Relaxed structures: Fm-3m Au(111) on Pm-3m LuMg(111)

13 cells of Au(111) on 4 of LuMg(111), with [4-1-3] along [10-1]; the film is strained by +0.1% and +0.1% in the plane and −0.1% along its normal. The learned potential PET-MAD placed the film on the substrate, for up to three pairs of terminations. DFT then relaxed up to 6 Å on each side of the interface, with the rest of the substrate held and the rest of the film rigid, and the same atoms of each slab alone.

The interface (Au65Lu24Mg24), relaxed in r2SCAN+rVV10:
113
Lattice="10.4925 0 0 -5.2462 9.0868 0 0 0 38.4" pbc="T T F"
Mg 0.003 3.028 7.625
Mg 5.25 3.028 7.625
Mg -2.62 7.572 7.625
Mg 2.626 7.572 7.625
Lu 2.625 1.51 8.743
Lu 7.871 1.51 8.743
Lu 0.002 6.054 8.743
Lu 5.248 6.054 8.743
Mg 2.625 4.538 9.399
Mg 7.871 4.538 9.399
Mg 0.002 9.082 9.399
Mg 5.248 9.082 9.399
Lu 0 3.03 10.625
Lu 5.246 3.03 10.625
Lu -2.623 7.573 10.625
Lu 2.623 7.573 10.625
Mg 2.626 1.513 11.81
Mg 7.872 1.513 11.81
Mg 0.003 6.057 11.81
Mg 5.249 6.057 11.81
Lu 0 0 12.756
Lu 5.246 0 12.756
Lu -2.623 4.543 12.756
Lu 2.623 4.543 12.756
Mg 0 3.029 13.827
Mg 5.246 3.029 13.827
Mg -2.623 7.572 13.827
Mg 2.623 7.572 13.827
Lu 2.644 1.514 14.946
Lu -0.024 6.041 14.936
Lu 7.839 1.533 14.957
Lu 5.28 6.042 15.028
Mg 0.03 0.088 16.019
Mg 2.669 4.553 15.988
Mg -0.026 9.005 15.953
Mg 7.846 4.498 16.196
Lu 0.102 3.13 16.919
Lu 2.715 7.572 16.872
Lu -2.724 7.559 17.026
Lu 5.158 2.915 17.076
Mg -0.028 6.322 18.049
Mg 2.461 1.362 18.235
Mg 8.129 1.81 18.199
Mg 5.312 5.717 18.471
Lu 5.592 0.203 19.154
Lu 2.207 4.509 19.338
Au 2.499 7.378 19.497
Lu 5.148 8.748 19.534
Au -0.017 2.494 19.591
Au 6.273 3.127 19.666
Au -2.202 8.066 19.657
Lu -1.845 4.672 20.297
Au 3.772 2.186 20.375
Au 7.98 0.929 20.82
Au 0.104 6.673 20.773
Au 6.437 6.506 20.865
Au 4.319 4.774 21.074
Au 1.552 0.963 21.378
Au 0.708 4.152 21.653
Au 5.13 0.16 21.811
Au 3.9 7.473 21.768
Au 6.896 4.116 22.395
Au 3.373 3.352 23.337
Au 8.563 1.966 23.393
Au 2.013 5.774 23.442
Au -3.044 6.78 23.507
Au 2.149 8.629 23.501
Au 3.049 0.422 23.639
Au 5.709 1.997 23.637
Au -0.304 7.217 23.616
Au 5.396 8.762 23.611
Au 0.82 2.375 23.676
Au -1.175 4.591 23.65
Au 4.846 5.762 23.705
Au 9.049 0.079 25.963
Au 1.382 0.778 25.963
Au 4.207 1.477 25.963
Au 7.031 2.176 25.963
Au -0.636 2.875 25.963
Au 2.189 3.574 25.963
Au 5.014 4.273 25.963
Au -2.654 4.972 25.963
Au 0.171 5.671 25.963
Au 2.996 6.37 25.963
Au 5.821 7.069 25.963
Au -1.847 7.768 25.963
Au 0.978 8.467 25.963
Au 7.44 0.543 28.331
Au -0.228 1.242 28.331
Au 2.597 1.941 28.331
Au 5.422 2.64 28.331
Au 8.247 3.339 28.331
Au 0.58 4.038 28.331
Au 3.404 4.737 28.331
Au 6.229 5.436 28.331
Au -1.438 6.135 28.331
Au 1.387 6.834 28.331
Au 4.211 7.533 28.331
Au -3.456 8.232 28.331
Au -0.631 8.931 28.331
Au 3.001 0.312 30.755
Au 5.826 1.011 30.755
Au 8.651 1.71 30.755
Au 0.984 2.409 30.755
Au 3.809 3.108 30.755
Au 6.633 3.807 30.755
Au -1.034 4.506 30.755
Au 1.791 5.205 30.755
Au 4.616 5.904 30.755
Au -3.052 6.603 30.755
Au -0.227 7.302 30.755
Au 2.598 8.001 30.755
Au 5.423 8.7 30.755

The strained slab of Fm-3m Au(111) alone (Au65), relaxed in r2SCAN+rVV10:
65
Lattice="10.4925 0 0 -5.2462 9.0868 0 0 0 23.04" pbc="T T F"
Au 4.581 0.014 6.782
Au 7.406 0.713 6.782
Au -0.262 1.413 6.782
Au 2.564 2.111 6.782
Au 5.388 2.811 6.782
Au 8.213 3.509 6.78
Au 0.544 4.209 6.782
Au 3.369 4.907 6.781
Au 6.195 5.606 6.781
Au -1.474 6.306 6.782
Au 1.352 7.004 6.781
Au 4.177 7.703 6.782
Au -3.491 8.403 6.782
Au 2.959 0.477 9.178
Au 5.784 1.176 9.178
Au 8.61 1.874 9.178
Au 0.942 2.574 9.178
Au 3.767 3.273 9.178
Au 6.592 3.972 9.178
Au -1.077 4.671 9.178
Au 1.748 5.369 9.178
Au 4.574 6.068 9.178
Au -3.095 6.768 9.178
Au -0.269 7.466 9.178
Au 2.555 8.165 9.178
Au -5.112 8.864 9.178
Au 9.017 0.226 11.528
Au 1.35 0.925 11.528
Au 4.175 1.624 11.528
Au 6.999 2.323 11.528
Au -0.668 3.022 11.528
Au 2.157 3.721 11.528
Au 4.982 4.42 11.528
Au -2.686 5.119 11.528
Au 0.139 5.818 11.528
Au 2.964 6.517 11.528
Au 5.789 7.216 11.528
Au -1.879 7.915 11.528
Au 0.946 8.614 11.528
Au 7.408 0.691 13.896
Au -0.26 1.389 13.896
Au 2.565 2.088 13.896
Au 5.39 2.787 13.896
Au 8.215 3.486 13.896
Au 0.548 4.185 13.896
Au 3.372 4.884 13.896
Au 6.197 5.583 13.896
Au -1.47 6.282 13.896
Au 1.355 6.981 13.896
Au 4.179 7.68 13.896
Au -3.488 8.379 13.896
Au -0.663 9.078 13.896
Au 2.97 0.459 16.32
Au 5.794 1.158 16.32
Au 8.619 1.857 16.32
Au 0.952 2.556 16.32
Au 3.777 3.255 16.32
Au 6.601 3.954 16.32
Au -1.066 4.653 16.32
Au 1.759 5.352 16.32
Au 4.584 6.051 16.32
Au -3.084 6.75 16.32
Au -0.259 7.449 16.32
Au 2.566 8.148 16.32
Au -5.102 8.847 16.32

The interface (Au65Lu24Mg24), relaxed in r2SCAN+rVV10:
113
Lattice="10.4925 0 0 -5.2462 9.0868 0 0 0 36" pbc="T T F"
Lu 0.001 0.002 6.539
Lu 5.247 0.002 6.539
Lu -2.622 4.545 6.539
Lu 2.624 4.545 6.539
Mg 0.002 3.03 7.561
Mg 5.248 3.03 7.561
Mg -2.622 7.573 7.561
Mg 2.625 7.573 7.561
Lu 2.627 1.516 8.503
Lu 7.873 1.516 8.503
Lu 0.004 6.059 8.503
Lu 5.25 6.059 8.503
Mg 0.003 0 9.641
Mg 5.249 0 9.641
Mg -2.62 4.543 9.641
Mg 2.626 4.543 9.641
Lu -0.002 3.029 10.727
Lu 5.245 3.029 10.727
Lu -2.625 7.573 10.727
Lu 2.621 7.573 10.727
Mg 2.623 1.514 11.75
Mg 7.869 1.514 11.75
Mg 0 6.058 11.75
Mg 5.246 6.058 11.75
Lu 0 0 12.821
Lu 5.246 0 12.821
Lu -2.623 4.543 12.821
Lu 2.623 4.543 12.821
Mg 2.671 7.569 13.903
Mg 5.214 3.036 14.044
Mg -2.573 7.558 13.971
Mg -0.037 3.026 14.06
Lu 2.545 1.478 14.925
Lu 7.794 1.452 14.877
Lu 0.145 6.081 14.89
Lu 5.298 6.108 14.904
Mg -2.358 4.49 15.804
Mg 10.373 0.053 16.008
Mg 2.836 4.494 15.953
Mg -0.17 9.08 15.981
Lu -2.896 7.388 17.23
Lu 2.448 7.658 17.152
Lu 5.692 3.346 17.447
Lu 0.458 3.12 17.597
Mg 8.28 1.469 18.064
Mg -0.227 6.401 18.134
Mg 3.251 1.38 18.23
Au -2.068 4.24 18.326
Au 5.793 0.494 18.438
Au 2.346 5.151 18.437
Au 0.774 0.32 18.476
Mg 4.902 6.471 18.569
Au -1.727 8.235 19.719
Au 3.721 8.512 19.799
Au 4.536 4.192 19.87
Au -3.404 6.005 19.897
Au -0.728 2.129 20.132
Au 6.799 2.617 20.057
Au 2.103 2.776 20.077
Au 1.246 7.422 20.064
Au 0.07 4.809 20.185
Au 2.673 0.956 22.138
Au 4.244 6.636 22.068
Au -0.165 0.312 22.258
Au 5.392 1.695 22.262
Au 6.203 4.554 22.256
Au -1.524 5.298 22.327
Au -3.457 7.383 22.282
Au -0.562 8.004 22.296
Au 2.262 8.802 22.308
Au 8.225 2.484 22.418
Au 0.603 3.115 22.444
Au 3.432 3.823 22.391
Au 1.486 5.921 22.368
Au 5.855 0.095 24.683
Au 8.68 0.794 24.683
Au 1.012 1.493 24.683
Au 3.837 2.192 24.683
Au 6.662 2.891 24.683
Au -1.006 3.59 24.683
Au 1.819 4.289 24.683
Au 4.644 4.988 24.683
Au -3.024 5.687 24.683
Au -0.199 6.386 24.683
Au 2.626 7.085 24.683
Au 5.451 7.784 24.683
Au -2.216 8.483 24.683
Au 4.246 0.559 27.051
Au 7.07 1.258 27.051
Au -0.597 1.957 27.051
Au 2.228 2.656 27.051
Au 5.053 3.355 27.051
Au 7.878 4.054 27.051
Au 0.21 4.753 27.051
Au 3.035 5.452 27.051
Au 5.86 6.151 27.051
Au -1.808 6.85 27.051
Au 1.017 7.549 27.051
Au 3.842 8.248 27.051
Au -3.826 8.947 27.051
Au 10.3 0.327 29.475
Au 2.632 1.026 29.475
Au 5.457 1.725 29.475
Au 8.282 2.424 29.475
Au 0.614 3.123 29.475
Au 3.439 3.822 29.475
Au 6.264 4.521 29.475
Au -1.404 5.22 29.475
Au 1.421 5.919 29.475
Au 4.246 6.618 29.475
Au -3.422 7.317 29.475
Au -0.597 8.016 29.475
Au 2.228 8.715 29.475
